Relaxed structures from a DFT study of these cases:
- trimethylaluminium adsorbed on a full inhibitor layer of bis(dimethylamino)dimethylsilane (bound by SiMe2(NMe2)2 → SiC6H17N2* + ½ H2; 1.9 per nm²) on bare Ru(0001)
- the reaction AlMe3 → C3H8Al* + H* (by C-H scission; AlMe3 = trimethylaluminium) at a full inhibitor layer of bis(dimethylamino)dimethylsilane (bound by SiMe2(NMe2)2 → SiC6H17N2* + ½ H2; 1.9 per nm²) on bare Ru(0001)
- the reaction AlMe3 → AlMe2* + Me* (AlMe3 = trimethylaluminium) at a full inhibitor layer of bis(dimethylamino)dimethylsilane (bound by SiMe2(NMe2)2 → SiC6H17N2* + ½ H2; 1.9 per nm²) on bare Ru(0001)
- trimethylaluminium adsorbed on a full inhibitor layer of bis(dimethylamino)dimethylsilane (bound by SiMe2(NMe2)2 → SiC6H17N2* + ½ H2; 1.9 per nm²), less one molecule per cell, on bare Ru(0001)
- the reaction AlMe3 → AlMe2* + Me* (AlMe3 = trimethylaluminium) at a full inhibitor layer of bis(dimethylamino)dimethylsilane (bound by SiMe2(NMe2)2 → SiC6H17N2* + ½ H2; 1.9 per nm²), less one molecule per cell, on bare Ru(0001)

They can include metastable forms and reference structures, such as a clean host or a free molecule. Learned potentials proposed many of the starting structures, and made any amorphous part.

A slab (AlC21H60N6Ru100Si3), relaxed in r2SCAN+rVV10 with the first 50 atoms held:
191
Lattice="13.485 0 0 -6.7425 11.6784 0 0 0 27.5" pbc="T T F"
Ru 0 1.557 6
Ru 2.697 1.557 6
Ru 5.394 1.557 6
Ru 8.091 1.557 6
Ru 10.788 1.557 6
Ru -1.349 3.893 6
Ru 1.348 3.893 6
Ru 4.045 3.893 6
Ru 6.742 3.893 6
Ru 9.439 3.893 6
Ru -2.697 6.229 6
Ru 0 6.229 6
Ru 2.697 6.229 6
Ru 5.394 6.229 6
Ru 8.091 6.229 6
Ru -4.046 8.564 6
Ru -1.349 8.564 6
Ru 1.348 8.564 6
Ru 4.045 8.564 6
Ru 6.742 8.564 6
Ru -5.394 10.9 6
Ru -2.697 10.9 6
Ru 0 10.9 6
Ru 2.697 10.9 6
Ru 5.394 10.9 6
Ru 1.348 0.779 8.126
Ru 4.045 0.779 8.126
Ru 6.742 0.779 8.126
Ru 9.439 0.779 8.126
Ru 12.136 0.779 8.126
Ru 0 3.114 8.126
Ru 2.697 3.114 8.126
Ru 5.394 3.114 8.126
Ru 8.091 3.114 8.126
Ru 10.788 3.114 8.126
Ru -1.349 5.45 8.126
Ru 1.348 5.45 8.126
Ru 4.045 5.45 8.126
Ru 6.742 5.45 8.126
Ru 9.439 5.45 8.126
Ru -2.697 7.786 8.126
Ru 0 7.786 8.126
Ru 2.697 7.786 8.126
Ru 5.394 7.786 8.126
Ru 8.091 7.786 8.126
Ru -4.046 10.121 8.126
Ru -1.349 10.121 8.126
Ru 1.348 10.121 8.126
Ru 4.045 10.121 8.126
Ru 6.742 10.121 8.126
Ru 2.688 1.558 10.231
Ru 8.092 1.558 10.235
Ru 10.802 1.563 10.249
Ru -2.71 6.228 10.243
Ru 0.002 6.22 10.245
Ru 5.403 6.22 10.248
Ru -1.356 8.573 10.22
Ru 6.749 8.572 10.24
Ru -5.399 10.899 10.242
Ru 2.694 10.891 10.239
Ru -0.005 1.564 10.273
Ru 5.398 1.562 10.256
Ru -1.341 3.872 10.253
Ru 1.346 3.891 10.251
Ru 4.062 3.893 10.254
Ru 6.73 3.902 10.272
Ru 9.443 3.892 10.252
Ru 2.703 6.224 10.251
Ru 8.09 6.228 10.256
Ru -4.058 8.562 10.259
Ru 1.361 8.564 10.263
Ru 4.036 8.566 10.259
Ru -2.696 10.891 10.26
Ru 0.023 10.885 10.264
Ru 5.392 10.903 10.255
Ru 1.358 0.792 12.27
Ru 4.054 0.785 12.26
Ru 6.747 0.766 12.267
Ru 9.411 0.782 12.258
Ru 2.687 3.085 12.263
Ru 8.104 3.127 12.269
Ru 10.74 3.135 12.337
Ru -1.349 5.431 12.255
Ru 1.352 5.462 12.267
Ru 4.009 5.452 12.337
Ru 9.43 5.463 12.289
Ru -0.014 7.775 12.289
Ru 2.706 7.79 12.298
Ru 5.392 7.816 12.281
Ru 8.081 7.797 12.312
Ru 4.037 10.077 12.282
Ru 6.728 10.102 12.289
Ru -1.335 10.177 12.279
Ru 12.128 0.754 12.355
Ru 0.029 3.12 12.406
Ru 5.395 3.083 12.375
Ru 6.759 5.489 12.397
Ru -2.614 7.758 12.381
Ru 1.363 10.098 12.424
Ru -4.056 10.179 12.403
H -0.326 7.743 14.133
C -1.473 7.839 14.208
Al -4.004 8.529 14.308
H 2.667 0.015 14.378
H 9.789 0.661 14.478
C 10.449 3.254 14.465
C 3.705 5.37 14.464
H 5.32 7.41 14.526
C 0.798 10.335 14.534
H -0.31 10.436 14.508
N 11.916 0.677 14.593
H 7.596 2.811 14.596
N 5.489 2.975 14.645
H -1.127 5.067 14.642
H 3.811 10.731 14.595
N -0.1 3.217 14.724
H 2.822 4.783 14.725
N 6.587 5.698 14.716
C -3.921 10.653 14.679
H 4.548 1.108 14.758
H 6.728 1.298 14.809
H 3.449 2.484 14.839
H 9.534 2.766 14.812
H 10.41 4.285 14.832
H 0.632 5.191 14.796
H 7.032 7.754 14.816
H -1.533 8.737 14.838
H 6.071 10.472 14.842
H 1.149 11.352 14.765
C 10.61 0.092 14.944
H 0.45 0.151 14.914
H 3.53 6.366 14.881
H -1.691 6.992 14.863
H 1.429 1.779 14.997
H 8.64 6.006 14.986
H 1.551 7.186 15.037
C 6.741 2.354 15.095
C -0.246 4.629 15.121
C 6.212 7.083 15.081
C 4.413 2.115 15.17
Si 11.874 2.375 15.166
Si 5.211 4.663 15.188
H -2.952 10.616 15.188
C 6.203 11.499 15.21
H 1.87 3.438 15.384
H 8.121 4.372 15.362
C 7.843 5.414 15.437
H -4.701 10.453 15.426
C 1.074 2.7 15.45
H 3.766 8.549 15.761
H 10.441 0.083 16.026
C 1.196 7.514 16.019
Si 1.106 9.382 16.125
H 6.867 2.418 16.187
H -0.342 4.739 16.212
H 0.208 7.082 16.174
H 6.005 7.173 16.158
C -3.881 8.058 16.235
H 4.444 2.048 16.267
H -0.852 11.525 16.272
H 6.12 11.494 16.306
H -3.524 7.041 16.42
H 0.858 2.54 16.514
H 7.756 5.689 16.495
H -3.17 8.74 16.714
C 3.783 9.032 16.741
H 1.869 7.099 16.774
H 8.649 8.166 16.76
H 4.683 9.662 16.774
N 2.589 9.815 16.941
C 11.788 2.31 17.052
C 5.175 4.605 17.073
N -0.216 9.76 17.195
C -0.937 11.008 17.226
H 10.79 1.975 17.348
H 4.277 4.081 17.411
H -2.006 10.841 17.425
H 12.511 1.661 17.548
H -1.577 3.315 17.465
H 6.038 4.12 17.536
H 5.111 5.618 17.479
H 3.912 8.247 17.508
H 6.171 0.012 18.015
C 2.631 10.608 18.145
H 3.488 11.299 18.141
H 1.722 11.203 18.244
H 0.218 8.106 18.415
C -0.351 9.036 18.443
H -1.403 8.784 18.635
H 2.729 9.99 19.053
H 0.009 9.622 19.304

A slab (AlC21H60N6Ru100Si3), relaxed in r2SCAN+rVV10 with the first 50 atoms held:
191
Lattice="13.485 0 0 -6.7425 11.6784 0 0 0 27.5" pbc="T T F"
Ru 0 1.557 6
Ru 2.697 1.557 6
Ru 5.394 1.557 6
Ru 8.091 1.557 6
Ru 10.788 1.557 6
Ru -1.349 3.893 6
Ru 1.348 3.893 6
Ru 4.045 3.893 6
Ru 6.742 3.893 6
Ru 9.439 3.893 6
Ru -2.697 6.229 6
Ru 0 6.229 6
Ru 2.697 6.229 6
Ru 5.394 6.229 6
Ru 8.091 6.229 6
Ru -4.046 8.564 6
Ru -1.349 8.564 6
Ru 1.348 8.564 6
Ru 4.045 8.564 6
Ru 6.742 8.564 6
Ru -5.394 10.9 6
Ru -2.697 10.9 6
Ru 0 10.9 6
Ru 2.697 10.9 6
Ru 5.394 10.9 6
Ru 1.348 0.779 8.126
Ru 4.045 0.779 8.126
Ru 6.742 0.779 8.126
Ru 9.439 0.779 8.126
Ru 12.136 0.779 8.126
Ru 0 3.114 8.126
Ru 2.697 3.114 8.126
Ru 5.394 3.114 8.126
Ru 8.091 3.114 8.126
Ru 10.788 3.114 8.126
Ru -1.349 5.45 8.126
Ru 1.348 5.45 8.126
Ru 4.045 5.45 8.126
Ru 6.742 5.45 8.126
Ru 9.439 5.45 8.126
Ru -2.697 7.786 8.126
Ru 0 7.786 8.126
Ru 2.697 7.786 8.126
Ru 5.394 7.786 8.126
Ru 8.091 7.786 8.126
Ru -4.046 10.121 8.126
Ru -1.349 10.121 8.126
Ru 1.348 10.121 8.126
Ru 4.045 10.121 8.126
Ru 6.742 10.121 8.126
Ru 2.685 1.555 10.233
Ru 5.399 1.564 10.241
Ru 8.082 1.556 10.233
Ru 10.795 1.561 10.244
Ru 1.345 3.885 10.249
Ru 9.44 3.886 10.248
Ru -2.702 6.226 10.25
Ru 5.402 6.218 10.249
Ru 8.087 6.224 10.25
Ru 1.331 8.549 10.234
Ru -1.343 8.557 10.243
Ru 6.745 8.566 10.242
Ru -5.393 10.916 10.201
Ru -2.692 10.894 10.244
Ru -0.002 10.901 10.249
Ru 2.697 10.893 10.243
Ru -0.013 1.553 10.28
Ru -1.342 3.879 10.255
Ru 4.06 3.897 10.257
Ru 6.729 3.897 10.268
Ru -0.004 6.236 10.25
Ru 2.704 6.224 10.262
Ru -4.05 8.567 10.263
Ru 4.043 8.563 10.254
Ru 5.389 10.908 10.268
Ru 1.349 0.802 12.346
Ru 4.073 0.789 12.288
Ru 6.736 0.752 12.268
Ru 9.409 0.772 12.27
Ru 2.681 3.069 12.264
Ru 8.095 3.12 12.264
Ru 10.75 3.16 12.308
Ru 1.344 5.446 12.267
Ru 4.004 5.439 12.331
Ru 9.412 5.442 12.284
Ru -1.326 5.459 12.26
Ru 2.687 7.8 12.306
Ru 5.4 7.801 12.283
Ru 8.078 7.756 12.292
Ru -1.339 10.139 12.297
Ru 1.339 10.122 12.303
Ru 4.063 10.097 12.271
Ru 6.732 10.115 12.32
Ru 12.061 0.778 12.391
Ru 0.014 3.117 12.398
Ru 5.384 3.068 12.364
Ru 6.753 5.475 12.395
Ru -2.651 7.744 12.385
Ru 0.058 7.829 12.397
Ru -4.037 10.146 12.422
H -2.734 10.839 13.408
C -5.358 10.986 13.751
H 7.143 10.358 14.049
C 1.209 8.601 14.118
H 1.456 9.747 14.138
H 2.264 8.141 14.204
H 9.467 1.099 14.273
H -1.4 7.094 14.335
Al -4.088 8.57 14.324
C 10.417 3.556 14.392
C 3.624 5.243 14.442
H 5.128 7.295 14.419
H 7.595 2.961 14.592
H 3.266 11.081 14.639
N 11.559 0.843 14.718
N 5.493 2.946 14.652
N -0.141 3.177 14.706
H 2.816 4.535 14.651
H 10.479 4.605 14.706
N 6.51 5.705 14.734
C -2.346 7.491 14.722
H 6.825 7.786 14.7
H 4.61 1.042 14.765
H 6.872 1.361 14.751
H 9.461 3.179 14.763
H -0.976 5.131 14.788
H 0.785 5.074 14.806
H -5.065 11.24 14.776
C 10.144 0.458 14.883
H 1.203 1.561 14.916
H 3.475 2.374 14.91
H 3.323 6.195 14.893
C 6.044 7.083 14.996
H -0.441 10.878 14.993
C 6.789 2.405 15.076
H 8.512 6.178 15.109
C 4.465 2.038 15.198
Si 11.73 2.561 15.164
C -0.118 4.576 15.168
Si 5.161 4.625 15.187
H 5.475 10.594 15.219
H 1.848 3.147 15.328
H -2.822 6.691 15.302
C 0.972 2.507 15.401
H -2.011 8.277 15.409
H 8.096 4.522 15.527
C 7.736 5.543 15.539
H 3.845 8.583 15.508
H 13.364 0.198 15.629
C 5.571 11.612 15.602
H 9.798 0.592 15.92
H -1.968 10.746 15.861
Si 0.957 8.64 16.004
C -0.876 10.718 15.985
H 5.815 7.238 16.061
H 6.916 2.444 16.169
C -4.708 8.936 16.176
H 7.724 9.228 16.233
H 4.54 1.962 16.293
H -0.123 4.612 16.263
H 1.688 6.289 16.415
H 0.759 2.365 16.469
C 3.62 8.839 16.547
N -0.456 9.457 16.538
H 7.562 5.85 16.578
N 2.343 9.524 16.631
H -4.127 9.768 16.592
H -0.599 11.567 16.634
H 5.167 11.646 16.621
H -4.563 8.083 16.847
H -0.009 6.521 16.868
C 0.977 6.983 16.862
H 4.427 9.484 16.905
C 11.601 2.632 17.049
C 5.096 4.583 17.071
H 3.659 7.912 17.148
H 10.67 2.148 17.358
H -1.953 3.672 17.378
H 4.181 4.081 17.397
H 5.048 5.602 17.467
H -1.074 2.157 17.606
H 5.942 4.085 17.551
H -2.19 9.115 17.68
C -1.102 9.18 17.805
H 1.285 7.135 17.902
C 2.184 10.185 17.913
H 1.259 10.762 17.932
H 3.019 10.877 18.083
H -0.757 8.239 18.228
H -0.904 9.974 18.542
H 2.167 9.488 18.77

A slab (AlC21H60N6Ru100Si3), relaxed in r2SCAN+rVV10 with the first 50 atoms held:
191
Lattice="13.485 0 0 -6.7425 11.6784 0 0 0 27.5" pbc="T T F"
Ru 0 1.557 6
Ru 2.697 1.557 6
Ru 5.394 1.557 6
Ru 8.091 1.557 6
Ru 10.788 1.557 6
Ru -1.349 3.893 6
Ru 1.348 3.893 6
Ru 4.045 3.893 6
Ru 6.742 3.893 6
Ru 9.439 3.893 6
Ru -2.697 6.229 6
Ru 0 6.229 6
Ru 2.697 6.229 6
Ru 5.394 6.229 6
Ru 8.091 6.229 6
Ru -4.046 8.564 6
Ru -1.349 8.564 6
Ru 1.348 8.564 6
Ru 4.045 8.564 6
Ru 6.742 8.564 6
Ru -5.394 10.9 6
Ru -2.697 10.9 6
Ru 0 10.9 6
Ru 2.697 10.9 6
Ru 5.394 10.9 6
Ru 1.348 0.779 8.126
Ru 4.045 0.779 8.126
Ru 6.742 0.779 8.126
Ru 9.439 0.779 8.126
Ru 12.136 0.779 8.126
Ru 0 3.114 8.126
Ru 2.697 3.114 8.126
Ru 5.394 3.114 8.126
Ru 8.091 3.114 8.126
Ru 10.788 3.114 8.126
Ru -1.349 5.45 8.126
Ru 1.348 5.45 8.126
Ru 4.045 5.45 8.126
Ru 6.742 5.45 8.126
Ru 9.439 5.45 8.126
Ru -2.697 7.786 8.126
Ru 0 7.786 8.126
Ru 2.697 7.786 8.126
Ru 5.394 7.786 8.126
Ru 8.091 7.786 8.126
Ru -4.046 10.121 8.126
Ru -1.349 10.121 8.126
Ru 1.348 10.121 8.126
Ru 4.045 10.121 8.126
Ru 6.742 10.121 8.126
Ru 10.787 1.574 10.247
Ru 1.355 3.892 10.242
Ru 4.056 3.893 10.249
Ru 9.441 3.892 10.242
Ru 2.705 6.227 10.247
Ru 5.399 6.217 10.247
Ru -1.345 8.562 10.229
Ru 4.037 8.577 10.241
Ru 6.744 8.57 10.249
Ru -2.687 10.893 10.246
Ru 5.395 10.894 10.245
Ru 0.005 1.556 10.253
Ru 2.698 1.557 10.261
Ru 5.399 1.565 10.261
Ru 8.091 1.569 10.259
Ru -1.36 3.888 10.251
Ru 6.739 3.901 10.275
Ru -2.703 6.22 10.256
Ru -0.001 6.224 10.251
Ru 8.091 6.224 10.256
Ru -4.047 8.565 10.252
Ru 1.34 8.576 10.272
Ru -5.392 10.9 10.252
Ru 0.008 10.892 10.256
Ru 2.686 10.898 10.271
Ru 1.361 0.775 12.337
Ru 4.049 0.767 12.267
Ru 6.758 0.8 12.28
Ru 9.433 0.797 12.3
Ru 12.127 0.775 12.289
Ru 2.674 3.132 12.281
Ru 8.104 3.095 12.293
Ru 0.033 3.15 12.273
Ru -1.362 5.434 12.295
Ru 9.483 5.446 12.298
Ru 1.337 5.458 12.274
Ru 4.011 5.495 12.327
Ru -0.018 7.745 12.29
Ru -2.713 7.756 12.279
Ru 2.685 7.787 12.282
Ru 5.391 7.832 12.265
Ru 8.12 7.81 12.281
Ru -4.057 10.106 12.288
Ru -1.387 10.121 12.33
Ru 4.068 10.094 12.291
Ru 6.733 10.089 12.29
Ru 5.397 3.111 12.393
Ru 10.812 3.078 12.444
Ru 6.769 5.497 12.378
Ru 1.32 10.111 12.424
H 12.163 1.127 14.157
C 11.228 1.806 14.205
H 10.377 1.095 14.338
H 1.232 1.447 14.384
C 3.825 5.841 14.446
C -1.818 10.369 14.412
H -0.079 7.167 14.484
H 3.022 3.3 14.568
N 6.787 5.703 14.641
H -6.165 11.416 14.564
H 3.728 1.673 14.727
N 5.161 3.216 14.671
H -0.624 4.938 14.738
H 3.888 6.897 14.727
H 7.671 7.626 14.733
H -2.772 9.905 14.716
H -1.891 11.433 14.666
H 8.188 4.124 14.752
H 2.873 5.467 14.845
H 5.902 7.652 14.756
N 1.17 9.955 14.755
H 7.594 0.354 14.937
H 0.188 3.376 14.879
H 8.875 5.731 14.884
H 1.98 8.001 14.851
H 3.174 9.311 14.893
H 2.278 0.07 14.959
C 1.27 0.495 14.956
H 7.135 2.538 15.006
H 2.53 11.518 15.024
H 5.884 1.319 15.149
C 3.821 2.713 15.05
C 6.781 7.109 15.117
Si 5.239 4.944 15.16
C 8.022 5.109 15.185
H -1.658 7.361 15.23
C 2.183 8.999 15.245
C -0.609 7.656 15.321
C 1.514 11.262 15.324
C 6.129 2.356 15.373
Si -0.504 9.508 15.361
C -0.236 4.203 15.462
H 5.105 11.062 15.515
Si 11.358 2.313 15.995
H 8.985 2.854 16.028
H 0.594 4.676 16.006
H 3.663 2.752 16.135
H 6.809 7.148 16.215
H -0.203 7.205 16.23
H 7.997 5.051 16.282
H 2.201 8.954 16.345
N -1.258 3.736 16.368
H 1.454 11.242 16.423
H 6.085 2.494 16.462
C 4.919 11.283 16.57
C 9.652 2.379 16.744
H -2.21 5.593 16.764
H 3.843 11.243 16.757
H -1.929 11.574 16.76
Al 0.774 0.747 16.877
N 12.21 0.939 16.931
H 9.257 1.381 16.936
C 5.232 4.98 17.046
N -0.627 9.947 17.044
H 7.632 9.823 17.109
H 5.399 10.514 17.176
H 1.583 3.224 17.297
C -1.706 4.767 17.284
H 4.413 4.368 17.436
H 5.039 6.002 17.381
H 6.153 4.641 17.527
C -1.273 11.152 17.521
H 9.594 2.939 17.678
C -5.585 10.677 17.742
H 6.196 0.249 17.817
C 1.581 2.276 17.842
H -0.845 5.187 17.819
H 0.559 8.37 17.781
H -4.496 10.621 17.871
H -2.391 4.365 18.028
H 2.628 2.034 18.068
C 0.118 9.311 18.11
C 11.95 1.158 18.382
H -1.887 10.931 18.403
H 0.934 9.95 18.486
H 10.897 0.985 18.619
H 12.221 2.178 18.652
H -6.013 10.492 18.733
H 1.107 2.47 18.811
H 12.554 0.468 18.976
H -0.538 9.093 18.963

A slab (AlC15H43N4Ru100Si2), relaxed in r2SCAN+rVV10 with the first 50 atoms held:
165
Lattice="13.485 0 0 -6.7425 11.6784 0 0 0 25" pbc="T T F"
Ru 0 1.557 6
Ru 2.697 1.557 6
Ru 5.394 1.557 6
Ru 8.091 1.557 6
Ru 10.788 1.557 6
Ru -1.349 3.893 6
Ru 1.348 3.893 6
Ru 4.045 3.893 6
Ru 6.742 3.893 6
Ru 9.439 3.893 6
Ru -2.697 6.229 6
Ru 0 6.229 6
Ru 2.697 6.229 6
Ru 5.394 6.229 6
Ru 8.091 6.229 6
Ru -4.046 8.564 6
Ru -1.349 8.564 6
Ru 1.348 8.564 6
Ru 4.045 8.564 6
Ru 6.742 8.564 6
Ru -5.394 10.9 6
Ru -2.697 10.9 6
Ru 0 10.9 6
Ru 2.697 10.9 6
Ru 5.394 10.9 6
Ru 1.348 0.779 8.126
Ru 4.045 0.779 8.126
Ru 6.742 0.779 8.126
Ru 9.439 0.779 8.126
Ru 12.136 0.779 8.126
Ru 0 3.114 8.126
Ru 2.697 3.114 8.126
Ru 5.394 3.114 8.126
Ru 8.091 3.114 8.126
Ru 10.788 3.114 8.126
Ru -1.349 5.45 8.126
Ru 1.348 5.45 8.126
Ru 4.045 5.45 8.126
Ru 6.742 5.45 8.126
Ru 9.439 5.45 8.126
Ru -2.697 7.786 8.126
Ru 0 7.786 8.126
Ru 2.697 7.786 8.126
Ru 5.394 7.786 8.126
Ru 8.091 7.786 8.126
Ru -4.046 10.121 8.126
Ru -1.349 10.121 8.126
Ru 1.348 10.121 8.126
Ru 4.045 10.121 8.126
Ru 6.742 10.121 8.126
Ru 5.391 1.563 10.243
Ru 8.088 1.561 10.24
Ru -2.689 6.216 10.23
Ru -4.048 8.575 10.226
Ru 1.334 8.565 10.23
Ru 6.737 8.568 10.245
Ru -5.395 10.903 10.245
Ru 2.694 10.896 10.243
Ru 5.391 10.907 10.25
Ru -0.01 1.557 10.266
Ru 2.698 1.558 10.253
Ru 10.803 1.562 10.251
Ru -1.346 3.88 10.257
Ru 1.349 3.885 10.252
Ru 4.06 3.894 10.27
Ru 6.729 3.903 10.275
Ru 9.44 3.885 10.252
Ru -0.01 6.235 10.254
Ru 2.706 6.222 10.257
Ru 5.398 6.217 10.254
Ru 8.087 6.226 10.252
Ru -1.355 8.564 10.262
Ru 4.052 8.564 10.255
Ru -2.694 10.903 10.26
Ru -0.005 10.888 10.259
Ru 1.386 0.756 12.28
Ru 4.011 0.784 12.284
Ru 6.778 0.77 12.265
Ru 9.41 0.767 12.263
Ru 2.699 3.092 12.28
Ru 8.102 3.111 12.27
Ru 1.353 5.437 12.258
Ru -1.361 5.48 12.284
Ru 9.456 5.471 12.279
Ru -2.767 7.752 12.286
Ru 2.671 7.821 12.308
Ru 5.392 7.821 12.277
Ru 8.13 7.829 12.273
Ru -4.07 10.127 12.299
Ru 4.046 10.102 12.273
Ru 6.756 10.098 12.282
Ru 1.366 10.166 12.283
Ru 12.127 0.733 12.382
Ru 0.018 3.117 12.369
Ru 5.404 3.085 12.401
Ru 10.754 3.129 12.359
Ru 4.024 5.455 12.367
Ru 6.776 5.497 12.384
Ru 0.067 7.765 12.411
Ru -1.354 10.145 12.391
H 2.401 7.904 14.186
C 1.249 7.981 14.223
Al -1.573 8.394 14.336
H -1.163 11.363 14.299
H 7.733 2.883 14.5
C 10.577 3.174 14.516
C 3.891 5.469 14.529
H 5.553 7.546 14.527
N 0 3.198 14.643
H 9.884 0.549 14.723
N 12.023 0.593 14.66
N 5.634 3.055 14.702
H 2.059 3.306 14.743
H -1.006 5.083 14.663
H 0.764 5.155 14.702
N 6.794 5.798 14.666
H 7.303 7.849 14.684
H 1.138 8.95 14.732
H 3.931 10.644 14.72
H 6.898 1.371 14.847
C -1.321 10.398 14.8
H 0.58 0.017 14.88
H 4.42 1.324 14.863
H 1.457 1.674 14.927
H 9.666 2.69 14.877
H 10.555 4.206 14.879
H 3.018 4.923 14.895
H 8.853 6.19 14.857
H 3.77 6.491 14.898
H 6.164 10.379 14.867
H 1.03 7.196 14.955
C 6.48 7.203 15.012
C 6.915 2.442 15.077
C -0.11 4.607 15.074
C 4.001 11.67 15.109
Si 12.025 2.313 15.186
C 1.266 2.709 15.199
H 8.414 4.507 15.153
Si 5.425 4.77 15.206
C 6.335 11.403 15.227
C 8.099 5.53 15.306
C 4.589 2.264 15.394
H 3.655 2.813 15.412
H -2.235 10.515 15.391
H -0.459 10.274 15.468
H 7.127 2.568 16.15
H -2.093 6.557 16.109
H 6.36 7.328 16.099
C -1.743 7.593 16.139
H -0.129 4.695 16.169
H 3.949 11.627 16.206
H 1.306 2.834 16.291
H 6.3 11.399 16.325
H 4.89 2.045 16.426
H 8.055 5.738 16.384
H -0.801 7.611 16.699
H -2.472 8.163 16.725
C 12.112 2.282 17.069
C 5.488 4.754 17.091
H -0.495 1.774 17.475
H 11.228 1.789 17.482
H -1.376 3.301 17.463
H 6.357 4.242 17.513
H 4.594 4.269 17.49
H 5.49 5.774 17.482

A slab (AlC15H43N4Ru100Si2), relaxed in r2SCAN+rVV10 with the first 50 atoms held:
165
Lattice="13.485 0 0 -6.7425 11.6784 0 0 0 25" pbc="T T F"
Ru 0 1.557 6
Ru 2.697 1.557 6
Ru 5.394 1.557 6
Ru 8.091 1.557 6
Ru 10.788 1.557 6
Ru -1.349 3.893 6
Ru 1.348 3.893 6
Ru 4.045 3.893 6
Ru 6.742 3.893 6
Ru 9.439 3.893 6
Ru -2.697 6.229 6
Ru 0 6.229 6
Ru 2.697 6.229 6
Ru 5.394 6.229 6
Ru 8.091 6.229 6
Ru -4.046 8.564 6
Ru -1.349 8.564 6
Ru 1.348 8.564 6
Ru 4.045 8.564 6
Ru 6.742 8.564 6
Ru -5.394 10.9 6
Ru -2.697 10.9 6
Ru 0 10.9 6
Ru 2.697 10.9 6
Ru 5.394 10.9 6
Ru 1.348 0.779 8.126
Ru 4.045 0.779 8.126
Ru 6.742 0.779 8.126
Ru 9.439 0.779 8.126
Ru 12.136 0.779 8.126
Ru 0 3.114 8.126
Ru 2.697 3.114 8.126
Ru 5.394 3.114 8.126
Ru 8.091 3.114 8.126
Ru 10.788 3.114 8.126
Ru -1.349 5.45 8.126
Ru 1.348 5.45 8.126
Ru 4.045 5.45 8.126
Ru 6.742 5.45 8.126
Ru 9.439 5.45 8.126
Ru -2.697 7.786 8.126
Ru 0 7.786 8.126
Ru 2.697 7.786 8.126
Ru 5.394 7.786 8.126
Ru 8.091 7.786 8.126
Ru -4.046 10.121 8.126
Ru -1.349 10.121 8.126
Ru 1.348 10.121 8.126
Ru 4.045 10.121 8.126
Ru 6.742 10.121 8.126
Ru 2.684 1.562 10.243
Ru 5.393 1.561 10.242
Ru 8.09 1.564 10.233
Ru 10.804 1.559 10.25
Ru 2.701 6.223 10.241
Ru -5.396 10.903 10.242
Ru -2.706 10.901 10.228
Ru 0.006 10.897 10.223
Ru 2.696 10.9 10.244
Ru 5.394 10.9 10.242
Ru -0.011 1.558 10.273
Ru -1.341 3.884 10.259
Ru 1.342 3.884 10.264
Ru 4.058 3.89 10.257
Ru 6.729 3.898 10.277
Ru 9.446 3.893 10.251
Ru -2.69 6.23 10.264
Ru -0.012 6.238 10.258
Ru 5.402 6.218 10.251
Ru 8.088 6.227 10.251
Ru -4.039 8.562 10.264
Ru -1.351 8.57 10.27
Ru 1.339 8.564 10.25
Ru 4.047 8.561 10.262
Ru 6.747 8.562 10.256
Ru 4.028 0.742 12.28
Ru 6.761 0.738 12.277
Ru 1.389 0.767 12.285
Ru 9.4 0.761 12.26
Ru 2.677 3.093 12.275
Ru 8.1 3.115 12.269
Ru 10.738 3.108 12.34
Ru -1.356 5.444 12.293
Ru 1.347 5.442 12.26
Ru 9.432 5.442 12.274
Ru 4.009 5.458 12.342
Ru 2.711 7.81 12.274
Ru 5.393 7.814 12.284
Ru 8.095 7.816 12.278
Ru -4.065 10.144 12.296
Ru 1.364 10.145 12.286
Ru 4.032 10.085 12.28
Ru 6.761 10.095 12.282
Ru -1.353 10.214 12.277
Ru 12.124 0.721 12.375
Ru 0.01 3.109 12.408
Ru 5.393 3.074 12.372
Ru 6.766 5.472 12.397
Ru -2.703 7.787 12.405
Ru 0.052 7.789 12.407
H -3.586 7.111 14.263
Al -1.256 8.878 14.387
C 10.379 2.986 14.462
H -1.38 4.99 14.529
C 3.774 5.477 14.484
H 1.424 6.988 14.462
N 12.044 0.519 14.642
N 5.415 2.96 14.635
H 5.575 7.481 14.595
C 0.647 7.748 14.604
H 4.263 1.194 14.737
H 9.495 2.398 14.733
H 7.497 2.561 14.71
H 3.328 2.691 14.716
N -0.21 3.215 14.738
N 6.683 5.651 14.7
H 4.135 10.431 14.678
H 0.659 0.187 14.777
H 9.926 0.24 14.793
H 6.459 1.148 14.838
H 2.86 4.972 14.804
H 0.358 5.229 14.837
H 7.331 7.66 14.782
H 6.406 10.42 14.819
H 10.241 3.981 14.893
H 3.701 6.502 14.867
C -2.839 7.669 14.856
H 8.752 5.835 15.024
H 1.161 8.63 14.995
C 4.226 2.227 15.112
C 6.569 2.197 15.145
C -0.507 4.618 15.089
C 6.464 7.063 15.087
C 4.114 11.443 15.112
H 1.395 1.904 15.167
Si 11.856 2.22 15.183
H 8.142 4.197 15.2
Si 5.254 4.677 15.175
C 6.469 11.461 15.167
H 1.751 3.622 15.319
C 7.918 5.237 15.392
H 0.034 7.33 15.422
C 0.998 2.858 15.5
H -2.372 6.919 15.505
H -3.424 8.373 15.458
H -0.112 10.609 15.948
C -1.022 10.004 16.002
H -1.868 10.69 16.106
H 4.185 2.191 16.21
H 6.626 2.231 16.242
H -0.715 4.737 16.163
H 6.339 7.162 16.175
H 4.122 11.344 16.206
H 6.483 11.46 16.266
H 7.833 5.398 16.475
H 0.802 2.83 16.58
H -0.97 9.402 16.917
C 11.788 2.16 17.068
C 5.244 4.616 17.061
H 10.818 1.762 17.376
H 4.303 4.187 17.411
H 12.559 1.552 17.544
H -1.628 3.166 17.489
H 6.058 4.043 17.51
H 5.292 5.629 17.469
